Relaxed structures from a DFT study of an O vacancy near the interface of SiO2 on Si(001)

They can include metastable forms and reference structures, such as a clean host or a free molecule. Learned potentials proposed many of the starting structures, and made any amorphous part.

A periodic cell (H6O85Si166), relaxed in r2SCAN:
257
Lattice="12.1738 0 0 0 12.1738 0 -0.3008 0.1299 29.8115" pbc="T T T"
O 0.941 8.348 0.025
O 5.95 6.091 0.112
Si 9.32 11.285 0.099
O 3.723 1.325 0.332
Si 2.444 8.95 0.423
Si 2.152 0.896 0.58
Si 4.468 5.556 0.642
Si 7.096 10.549 0.646
O 9.624 0.563 0.738
Si 11.852 3.966 0.745
Si 7.44 6.635 0.671
Si 11.693 7.741 0.673
O 10.476 10.342 0.69
Si 5.224 1.805 0.808
Si 9.477 3.447 0.956
Si 2.272 10.96 1.723
Si 3.499 7.335 1.843
Si 1.047 2.458 1.947
Si 12.065 5.916 2.012
Si 7.187 8.586 1.951
Si 10.905 9.473 2.019
Si 6.085 12.175 2.002
Si 9.566 1.456 2.121
Si 4.816 3.728 2.057
Si 8.386 5.076 2.135
Si 4.12 11.526 3.188
Si 2.888 3.131 3.3
Si 1.745 6.645 3.281
Si 5.306 8.002 3.258
Si 0.518 10.391 3.253
Si 7.798 0.683 3.439
Si 11.502 1.758 3.396
Si 6.612 4.289 3.434
Si 9.016 9.084 3.368
Si 10.242 5.598 3.454
Si 3.519 1.22 4.565
Si 1.123 8.528 4.604
Si 10.841 3.66 4.686
Si 2.342 4.905 4.724
Si 5.955 6.176 4.668
Si 4.726 9.78 4.662
Si 8.428 10.963 4.689
Si 12.092 12.13 4.731
Si 7.187 2.476 4.794
Si 9.637 7.364 4.824
Si 1.752 0.622 6.025
Si 5.31 1.831 6.023
Si 0.493 4.288 6.044
Si 2.919 9.14 6.022
Si 6.575 10.369 6.026
Si 9.04 3.07 6.09
Si 4.168 5.523 6.059
Si 7.772 6.73 6.085
Si 11.511 7.977 6.071
Si 10.244 11.557 6.068
Si 9.649 1.23 7.413
Si 1.124 2.457 7.385
Si 4.758 3.67 7.391
Si 8.408 4.897 7.431
Si 12.08 6.118 7.406
Si 3.548 7.339 7.416
Si 7.182 8.56 7.427
Si 2.334 10.973 7.391
Si 5.964 12.195 7.388
Si 10.867 9.766 7.451
Si 7.802 0.636 8.745
Si 11.476 1.855 8.758
Si 2.941 3.076 8.753
Si 6.58 4.266 8.772
Si 10.251 5.514 8.765
Si 1.729 6.713 8.77
Si 5.373 7.933 8.79
Si 9.023 9.143 8.788
Si 0.519 10.4 8.782
Si 4.152 11.574 8.757
Si -0.089 0.056 10.136
Si 3.548 1.245 10.104
Si 7.217 2.454 10.127
Si 10.883 3.688 10.122
Si 2.36 4.892 10.131
Si 5.975 6.087 10.149
Si 9.622 7.302 10.148
Si 1.109 8.547 10.107
Si 4.765 9.765 10.129
Si 8.415 10.996 10.113
Si 1.736 0.659 11.495
Si 5.377 1.841 11.458
Si 9.048 3.098 11.478
Si 0.555 4.271 11.487
Si 4.158 5.491 11.536
Si 7.803 6.673 11.523
Si 11.464 7.927 11.468
Si 2.935 9.134 11.459
Si 6.592 10.392 11.474
Si 10.241 11.623 11.467
Si 9.668 1.295 12.832
Si -0.041 6.104 12.816
Si 7.174 8.545 12.8
Si 10.817 9.765 12.78
Si 2.322 10.961 12.784
Si 5.981 12.219 12.839
Si 1.182 2.478 12.904
Si 4.8 3.634 12.862
Si 8.438 4.86 12.931
Si 3.525 7.345 12.87
Si 8.977 9.193 14.131
Si 0.486 10.325 14.099
Si 7.816 0.743 14.167
Si 11.492 1.896 14.216
Si 10.352 5.513 14.192
Si 5.367 7.973 14.185
Si 4.131 11.549 14.15
Si 3.047 3.003 14.299
Si 6.573 4.219 14.292
Si 1.727 6.694 14.26
Si 9.71 7.398 15.448
Si 8.361 11.065 15.443
Si -0.107 12.152 15.432
Si 5.979 6.156 15.507
Si 10.936 3.713 15.629
Si 2.504 4.887 15.604
Si 1.042 8.546 15.564
Si 4.768 9.779 15.568
Si 3.591 1.099 15.652
Si 7.146 2.384 15.758
Si 7.945 6.575 16.676
Si 10.269 11.44 16.733
Si 1.77 0.102 16.821
Si 2.819 9.351 16.829
Si 6.44 10.923 16.791
Si 8.907 3.54 16.865
Si 0.693 4.317 16.936
Si 11.243 8.465 16.892
Si 5.541 1.043 17.029
Si 4.302 5.562 17.022
O 8.307 5.046 17.144
O 10.721 9.958 17.265
O 2.316 10.819 17.339
O 0.416 5.782 17.595
H 4.784 4.338 17.731
H 10.022 0.15 17.903
O 7.847 7.598 17.945
O 1.256 0.765 18.216
O 1.065 3.353 18.206
O 3.049 8.412 18.167
O 6.904 10.149 18.178
O 9.305 3.07 18.383
O 11.349 7.845 18.399
Si 4.136 7.295 18.646
Si 11.735 6.351 18.841
Si 7.023 8.668 18.827
O 5.522 8.085 18.95
O 10.401 5.466 18.993
Si 1.594 2.088 19.062
Si 4.628 1.339 19.245
O 3.205 2.163 19.267
Si 9.691 4.13 19.556
O 4.38 12.01 19.852
O 3.711 6.709 20.124
O 5.628 2.154 20.231
O 0.467 6.358 20.159
O 7.803 8.812 20.23
O 8.365 4.589 20.321
O 0.793 1.98 20.463
O 10.761 3.417 20.495
H 2.201 10.954 20.615
O 6.044 5.696 20.712
O 10.588 0.868 21.108
O 8.021 1.539 21.122
H 2.542 7.878 21.061
O 8.618 11.193 21.059
Si 3.525 11.347 21.091
Si 11.534 2.195 21.18
Si 7.282 4.953 21.433
Si 4.705 6.323 21.369
Si 8.122 9.724 21.529
Si 9.103 0.448 21.623
Si 6.565 2.085 21.551
Si 0.612 6.997 21.633
O 4.283 10.058 21.71
O 1.888 7.974 21.762
O 11.475 7.873 21.957
O 6.748 3.587 22.132
O 5.101 7.643 22.2
O 3.398 0.287 22.259
O 4.007 5.209 22.302
O 6.771 9.76 22.409
O 9.295 9.152 22.457
O 0.697 5.73 22.637
O 7.863 5.966 22.554
Si 5.276 9.191 22.633
O 5.884 1.141 22.689
O 11.766 2.663 22.709
O 3.821 2.658 23.142
Si 10.502 8.353 23.137
O 9.077 0.456 23.241
Si 4.348 1.139 23.242
O 9.902 4.539 23.189
Si 3.833 4.206 23.562
Si 8.984 5.768 23.705
Si 10.966 3.509 23.837
O 9.895 7.072 23.911
O 2.409 4.517 24.246
Si 1.03 5.331 24.158
O 11.319 9.226 24.232
O 4.986 9.3 24.233
O 11.413 0.244 24.38
Si 9.934 0.874 24.535
O 4.283 0.486 24.733
O 10.098 2.472 24.715
O -0.143 4.353 24.718
O 5.005 4.409 24.665
O 1.134 6.686 25.017
O 1.759 11.955 25.008
O 8.267 5.487 25.102
O 4.975 6.913 25.244
Si 5.47 8.42 25.512
Si 0.263 12.153 25.591
O 7.089 8.479 25.678
O 9.237 0.289 25.846
Si 11.178 9.4 25.846
Si 3.136 12.271 25.811
Si 5.003 5.444 25.909
O 9.584 9.405 26.118
O -0.257 10.779 26.311
O 0.333 1.321 26.539
Si 1.122 7.386 26.47
O 2.266 8.534 26.5
Si 7.912 5.145 26.625
O 11.871 8.151 26.634
Si 8.066 9.326 26.656
O 2.921 1.375 26.796
O 8.271 3.598 26.842
O 3.681 5.164 26.776
O 6.314 5.322 26.839
O 7.431 10.825 26.758
O 3.395 10.991 26.761
O 4.819 8.897 26.922
Si 8.386 12.08 27.145
Si 3.34 9.461 27.276
Si 1.545 1.912 27.478
O 1.724 3.533 27.648
O 8.747 6.096 27.642
O 1.397 6.204 27.566
O 7.632 1.224 27.733
Si 2.466 4.987 27.813
Si 8.637 2.53 28.001
O 8.127 8.629 28.118
O 9.343 11.51 28.324
Si 8.705 7.257 28.79
O 1.225 1.183 28.894
O 3 9.374 28.861
H -0.208 4.356 29.155
H 5.982 10.481 29.229
O 3.137 5.166 29.281
O 8.256 3.237 29.424
O 10.221 7.534 29.358

A periodic cell (H6O85Si166, charge +1, net moment 1 μB), relaxed in r2SCAN:
257
Lattice="12.1738 0 0 0 12.1738 0 -0.3008 0.1299 29.8115" pbc="T T T"
O 3.938 1.412 0.111
O 6.013 6.084 0.088
Si 9.381 11.287 0.109
Si 2.488 8.962 0.376
O 10.437 10.098 0.416
Si 2.391 0.954 0.48
Si 5.473 1.937 0.519
Si 4.521 5.563 0.608
Si 11.747 7.678 0.596
Si 7.147 10.584 0.637
Si 11.9 3.897 0.686
Si 7.493 6.635 0.677
Si 9.528 3.27 0.92
O 9.946 0.285 1.061
Si 2.388 11.01 1.66
Si 3.553 7.351 1.806
Si 6.174 0.126 1.907
Si 1.177 2.451 1.892
Si 7.233 8.606 1.934
Si 10.933 9.456 1.869
Si 4.924 3.712 1.979
Si 12.13 5.863 1.954
Si 8.451 4.992 2.053
Si 9.723 1.396 2.246
Si 0.554 10.436 3.117
Si 4.231 11.587 3.122
Si 3 3.144 3.243
Si 1.796 6.645 3.226
Si 5.354 8.02 3.229
Si 9.084 9.109 3.308
Si 7.852 0.701 3.439
Si 11.66 1.802 3.431
Si 6.677 4.291 3.397
Si 10.296 5.568 3.381
Si 3.591 1.237 4.542
Si 1.16 8.565 4.514
Si 6.019 6.186 4.631
Si 4.794 9.823 4.614
Si 10.928 3.688 4.684
Si 2.421 4.914 4.679
Si 9.694 7.363 4.747
Si 8.481 10.968 4.666
Si -0.001 12.118 4.703
Si 7.244 2.495 4.786
Si 2.964 9.175 5.95
Si 1.823 0.62 6
Si 5.367 1.849 6.013
Si 0.578 4.315 6.023
Si 4.233 5.537 6.026
Si 7.837 6.746 6.039
Si 11.564 7.989 6.003
Si 6.632 10.377 6.003
Si 10.303 11.572 6.032
Si 9.108 3.086 6.067
Si 6.019 0.032 7.372
Si 9.704 1.241 7.391
Si 1.18 2.462 7.357
Si 4.806 3.687 7.378
Si 8.464 4.916 7.402
Si -0.031 6.146 7.371
Si 3.596 7.368 7.363
Si 7.237 8.566 7.401
Si 10.916 9.771 7.408
Si 2.394 10.978 7.372
Si 7.853 0.651 8.727
Si 11.527 1.871 8.735
Si 2.987 3.086 8.736
Si 6.634 4.284 8.748
Si 10.309 5.533 8.733
Si 1.786 6.739 8.738
Si 4.203 11.585 8.742
Si 5.418 7.947 8.757
Si 9.075 9.158 8.761
Si 0.563 10.409 8.75
Si -0.046 0.067 10.112
Si 3.589 1.254 10.093
Si 7.259 2.47 10.111
Si 10.924 3.705 10.1
Si 2.396 4.908 10.105
Si 6.012 6.102 10.126
Si 9.666 7.315 10.122
Si 1.15 8.559 10.085
Si 4.812 9.774 10.111
Si 8.463 11.009 10.094
Si 5.416 1.858 11.447
Si 2.971 9.146 11.441
Si 1.767 0.673 11.483
Si 9.088 3.114 11.463
Si 0.592 4.288 11.47
Si 4.196 5.501 11.516
Si 7.844 6.69 11.501
Si 11.504 7.936 11.454
Si 6.634 10.41 11.459
Si 10.282 11.642 11.452
Si 6.018 0.062 12.831
Si 9.701 1.31 12.825
Si -0.015 6.111 12.809
Si 3.552 7.352 12.85
Si 7.208 8.559 12.781
Si 10.853 9.779 12.76
Si 2.353 10.969 12.766
Si 1.205 2.496 12.895
Si 4.825 3.647 12.854
Si 8.465 4.875 12.915
Si 9.009 9.213 14.12
Si 0.515 10.334 14.094
Si 4.155 11.563 14.134
Si 7.848 0.761 14.169
Si 11.512 1.92 14.219
Si 10.376 5.517 14.194
Si 5.393 7.989 14.168
Si 3.065 3.023 14.294
Si 6.601 4.235 14.284
Si 1.757 6.7 14.258
Si 9.736 7.414 15.429
Si 8.381 11.074 15.442
Si -0.087 12.165 15.419
Si 5.99 6.173 15.491
Si 3.6 1.109 15.632
Si 2.518 4.898 15.62
Si 1.065 8.551 15.559
Si 4.789 9.792 15.551
Si 10.935 3.724 15.658
Si 7.167 2.405 15.761
Si 7.957 6.61 16.661
Si 10.293 11.452 16.728
Si 1.78 0.115 16.821
Si 2.844 9.361 16.833
Si 6.451 10.938 16.792
Si 8.899 3.569 16.922
Si 11.261 8.471 16.902
Si 5.546 1.061 17.002
Si 0.692 4.337 16.956
Si 4.326 5.584 17.03
O 8.305 5.085 17.137
O 10.755 9.971 17.256
O 2.333 10.831 17.326
O 0.415 5.793 17.631
H 4.82 4.354 17.721
H 10.049 0.165 17.896
O 7.857 7.65 17.91
O 1.256 0.77 18.216
O 1.032 3.355 18.214
O 3.084 8.432 18.172
O 6.891 10.173 18.189
O 11.344 7.851 18.407
O 9.218 3.129 18.468
Si 4.155 7.306 18.677
Si 7.04 8.689 18.834
Si 11.712 6.354 18.869
O 10.375 5.473 19.005
O 5.55 8.08 18.982
Si 1.573 2.096 19.072
Si 4.598 1.35 19.197
O 3.187 2.193 19.242
Si 9.671 4.167 19.643
O 4.32 12.016 19.772
O 3.718 6.71 20.142
O 5.617 2.138 20.177
O 0.405 6.352 20.21
O 7.853 8.819 20.217
O 0.779 1.983 20.478
O 10.765 3.427 20.537
O 8.419 4.674 20.501
H 2.11 11.017 20.533
O 6.072 5.716 20.848
O 7.981 1.41 21.039
Si 3.435 11.4 21.014
O 10.584 0.875 21.165
Si 11.53 2.198 21.224
H 2.318 8.039 21.188
O 8.781 11.104 21.208
Si 4.695 6.358 21.411
Si 6.548 1.996 21.493
Si 7.262 4.907 21.584
Si 8.117 9.675 21.569
Si 9.106 0.434 21.676
Si 0.49 6.908 21.722
O 4.162 10.108 21.664
O 1.633 8.04 21.863
O 3.309 0.384 22.144
O 6.737 3.472 22.124
O 11.237 7.535 22.138
O 5.042 7.718 22.2
O 3.979 5.252 22.341
O 6.686 9.852 22.285
O 5.838 1.036 22.599
O 9.114 8.936 22.583
Si 5.205 9.283 22.571
O 0.776 5.62 22.658
O 11.755 2.627 22.768
O 7.725 5.774 22.873
Si 4.313 1.128 23.165
O 3.913 2.687 23.165
O 8.974 0.604 23.284
O 9.941 4.543 23.278
Si 10.315 8.152 23.301
Si 3.872 4.229 23.593
Si 10.989 3.487 23.909
Si 8.899 5.573 23.974
Si 1.071 5.273 24.201
O 9.659 6.98 24.228
O 4.959 9.464 24.17
O 2.455 4.474 24.317
O 11.23 9.095 24.258
O 11.163 0.176 24.561
O 4.2 0.412 24.62
Si 9.749 0.949 24.651
O 5.043 4.528 24.681
O 10.098 2.513 24.834
O -0.089 4.295 24.78
O 1.624 12.019 24.918
O 1.119 6.644 25.041
O 4.797 7.082 25.099
O 8.34 4.963 25.366
Si 5.421 8.54 25.422
O 7.047 8.544 25.582
Si 0.171 12.143 25.628
Si 3.033 12.275 25.695
Si 4.933 5.657 25.838
O 8.852 0.53 25.91
Si 11.157 9.367 25.862
O 9.569 9.489 26.139
O -0.218 10.715 26.327
Si 1.089 7.364 26.484
O 2.23 8.513 26.497
O 0.291 1.31 26.58
O 2.896 1.414 26.648
Si 8.049 9.279 26.631
O 3.658 5.294 26.746
O 6.257 5.803 26.743
O 11.83 8.112 26.66
O 3.239 11.013 26.681
Si 7.66 5.011 26.835
O 4.792 9.005 26.845
O 7.407 10.745 26.9
Si 3.292 9.492 27.215
Si 8.148 12.143 27.232
Si 1.564 1.936 27.415
O 7.199 3.561 27.403
O 1.76 3.555 27.6
O 1.365 6.208 27.61
Si 2.474 5.019 27.796
O 8.693 5.795 27.821
O 7.075 1.014 27.853
O 8.159 8.416 27.993
O 9.268 11.854 28.37
Si 7.025 2.463 28.599
Si 8.746 7.123 28.784
O 3.024 9.407 28.816
O 1.346 1.21 28.852
H -0.183 4.282 29.089
H 6.045 10.498 29.216
O 3.186 5.159 29.255
O 10.286 7.405 29.292
O 8.363 2.728 29.49
O 0.692 8.465 29.802

A periodic cell (H6O85Si166, charge +2), relaxed in HSE06:
257
Lattice="12.1738 0 0 0 12.1738 0 -0.3008 0.1299 29.8115" pbc="T T T"
O 0.945 8.341 0.028
O 5.957 6.058 0.11
Si 9.306 11.304 0.128
O 3.685 1.296 0.438
Si 2.443 8.947 0.415
Si 2.082 0.861 0.63
Si 4.452 5.585 0.621
Si 7.096 10.51 0.629
Si 7.436 6.634 0.668
Si 11.695 7.746 0.67
O 10.47 10.357 0.671
O 9.575 0.567 0.798
Si 11.911 3.981 0.812
Si 9.579 3.444 1.056
Si 4.988 1.711 1.271
Si 2.252 10.932 1.748
Si 3.499 7.346 1.85
Si 1.04 2.438 2.009
Si 12.071 5.944 2.038
Si 7.184 8.571 1.968
Si 10.9 9.479 2.003
Si 4.788 3.816 2.135
Si 8.374 5.071 2.127
Si 6.131 12.081 2.079
Si 9.569 1.439 2.194
Si 4.087 11.511 3.229
Si 1.755 6.648 3.299
Si 5.301 8.001 3.271
Si 0.502 10.376 3.272
Si 2.863 3.118 3.366
Si 9.022 9.084 3.368
Si 7.805 0.68 3.512
Si 11.503 1.743 3.455
Si 6.631 4.295 3.478
Si 10.238 5.59 3.458
Si 3.517 1.211 4.615
Si 1.121 8.523 4.621
Si 10.832 3.66 4.706
Si 5.96 6.188 4.693
Si 4.733 9.768 4.696
Si 8.438 10.941 4.723
Si 7.178 2.479 4.84
Si 2.338 4.92 4.759
Si 9.632 7.36 4.828
Si 12.091 12.105 4.765
Si 2.911 9.139 6.038
Si 1.743 0.609 6.056
Si 5.306 1.828 6.061
Si 9.042 3.071 6.117
Si 0.485 4.284 6.061
Si 4.174 5.524 6.079
Si 7.776 6.735 6.102
Si 11.508 7.966 6.078
Si 6.58 10.363 6.052
Si 10.246 11.545 6.099
Si 9.648 1.224 7.429
Si 1.12 2.454 7.398
Si 4.753 3.672 7.413
Si 8.406 4.9 7.446
Si 12.077 6.115 7.417
Si 3.549 7.339 7.428
Si 7.184 8.555 7.448
Si 2.336 10.965 7.413
Si 5.967 12.189 7.41
Si 10.868 9.75 7.467
Si 7.803 0.634 8.758
Si 11.474 1.852 8.768
Si 2.935 3.075 8.763
Si 6.58 4.265 8.782
Si 10.251 5.511 8.774
Si 1.728 6.711 8.775
Si 5.372 7.93 8.802
Si 9.025 9.137 8.802
Si 0.517 10.393 8.793
Si 4.152 11.57 8.771
Si -0.091 0.052 10.139
Si 3.546 1.243 10.107
Si 7.216 2.454 10.131
Si 10.882 3.685 10.126
Si 2.357 4.892 10.134
Si 1.108 8.541 10.111
Si 4.765 9.762 10.135
Si 8.417 10.993 10.118
Si 5.973 6.084 10.155
Si 9.621 7.296 10.154
Si 1.734 0.657 11.492
Si 5.376 1.841 11.455
Si 9.047 3.097 11.476
Si 0.553 4.268 11.486
Si 4.155 5.488 11.534
Si 7.802 6.667 11.523
Si 11.463 7.922 11.466
Si 2.934 9.13 11.457
Si 6.593 10.392 11.471
Si 10.241 11.622 11.466
Si 9.667 1.294 12.825
Si -0.042 6.101 12.808
Si 7.174 8.543 12.788
Si 10.816 9.762 12.769
Si 2.319 10.958 12.773
Si 5.984 12.22 12.83
Si 1.182 2.476 12.897
Si 4.797 3.632 12.855
Si 8.436 4.854 12.927
Si 3.523 7.341 12.863
Si 8.974 9.195 14.114
Si 0.485 10.32 14.083
Si 4.131 11.551 14.128
Si 7.814 0.745 14.157
Si 11.491 1.892 14.201
Si 10.35 5.51 14.177
Si 1.726 6.691 14.246
Si 5.368 7.97 14.167
Si 3.046 3.003 14.288
Si 6.569 4.214 14.281
Si 9.707 7.399 15.421
Si 8.363 11.066 15.424
Si -0.109 12.146 15.411
Si 5.98 6.154 15.487
Si 1.042 8.543 15.544
Si 4.768 9.782 15.535
Si 3.591 1.095 15.628
Si 10.935 3.709 15.609
Si 2.502 4.887 15.589
Si 7.138 2.382 15.745
Si 7.946 6.577 16.652
Si 10.272 11.433 16.714
Si 1.772 0.094 16.79
Si 8.903 3.543 16.837
Si 2.824 9.351 16.797
Si 6.436 10.924 16.758
Si 0.692 4.309 16.918
Si 11.24 8.459 16.862
Si 5.534 1.035 17.009
Si 4.304 5.559 16.995
O 8.312 5.049 17.111
O 10.724 9.95 17.232
O 2.323 10.817 17.303
O 0.407 5.767 17.581
H 4.784 4.337 17.705
H 10.027 0.138 17.886
O 7.849 7.604 17.916
O 3.066 8.41 18.127
O 6.891 10.146 18.14
O 1.261 0.757 18.181
O 1.071 3.34 18.176
O 9.298 3.068 18.353
O 11.332 7.831 18.363
Si 4.146 7.296 18.612
Si 11.725 6.346 18.816
Si 7.024 8.672 18.792
O 5.531 8.076 18.929
Si 1.593 2.075 19.031
O 10.403 5.452 18.993
Si 4.62 1.323 19.234
O 3.2 2.149 19.252
Si 9.685 4.116 19.53
O 4.366 12.007 19.862
O 0.452 6.374 20.135
O 3.714 6.715 20.093
O 5.625 2.131 20.222
O 7.804 8.837 20.196
O 8.361 4.575 20.299
O 0.777 1.957 20.425
O 10.735 3.383 20.475
H 2.2 10.932 20.64
O 6.051 5.714 20.688
H 2.557 7.888 20.997
O 10.577 0.852 21.139
Si 11.529 2.176 21.149
O 8.579 11.214 21.086
Si 3.525 11.337 21.099
O 8.014 1.553 21.155
Si 4.702 6.323 21.332
Si 7.276 4.951 21.397
Si 6.548 2.093 21.545
Si 8.116 9.723 21.506
Si 9.086 0.456 21.642
Si 0.631 7.037 21.587
O 1.896 8.023 21.683
O 4.304 10.063 21.723
O 11.504 7.91 21.947
O 6.724 3.602 22.107
O 5.073 7.623 22.204
O 3.398 0.267 22.28
O 4.013 5.189 22.251
O 9.314 9.175 22.418
O 6.785 9.703 22.415
O 7.869 5.956 22.525
O 0.74 5.78 22.605
Si 5.28 9.166 22.623
O 5.868 1.173 22.706
O 11.785 2.66 22.676
O 3.782 2.657 23.149
O 9.951 4.574 23.136
Si 10.514 8.384 23.102
Si 4.332 1.146 23.242
O 9.065 0.477 23.273
Si 3.834 4.212 23.518
Si 9.02 5.788 23.633
Si 11.01 3.542 23.779
O 9.894 7.105 23.872
Si 1.06 5.373 24.116
O 2.442 4.575 24.237
O 11.307 9.246 24.227
O 5.001 9.274 24.232
O 11.383 0.266 24.437
Si 9.931 0.945 24.53
O 5.014 4.416 24.622
O 10.124 2.537 24.689
O -0.106 4.381 24.667
O 4.27 0.517 24.75
O 1.147 6.714 24.997
O 1.742 11.983 25.034
O 8.334 5.481 25.058
O 4.977 6.905 25.308
Si 5.465 8.421 25.521
Si 0.252 12.161 25.623
O 7.089 8.462 25.704
Si 3.127 0.112 25.818
Si 11.191 9.4 25.834
O 9.203 0.481 25.9
Si 4.997 5.41 25.884
O 9.597 9.43 26.135
O -0.263 10.78 26.326
Si 1.136 7.393 26.449
O 2.271 8.543 26.512
O 0.317 1.313 26.597
Si 7.93 5.214 26.554
O 11.882 8.152 26.622
Si 8.082 9.309 26.649
O 7.455 10.823 26.744
O 2.917 1.373 26.833
O 8.308 3.62 26.811
O 3.722 5.08 26.797
O 6.339 5.242 26.792
O 3.389 11.005 26.766
O 4.822 8.925 26.924
Si 8.38 12.073 27.118
Si 3.339 9.477 27.276
Si 1.544 1.909 27.505
O 1.43 6.198 27.532
O 8.73 6.1 27.634
O 7.524 1.216 27.709
O 1.712 3.528 27.677
Si 2.474 4.973 27.801
Si 8.14 2.633 27.991
O 8.147 8.64 28.123
O 9.313 11.654 28.353
Si 8.711 7.264 28.795
O 1.227 1.195 28.932
O 3.003 9.391 28.866
H -0.235 4.288 29.187
H 5.959 10.501 29.222
O 3.137 5.166 29.276
O 8.516 3.134 29.394
O 10.223 7.508 29.361
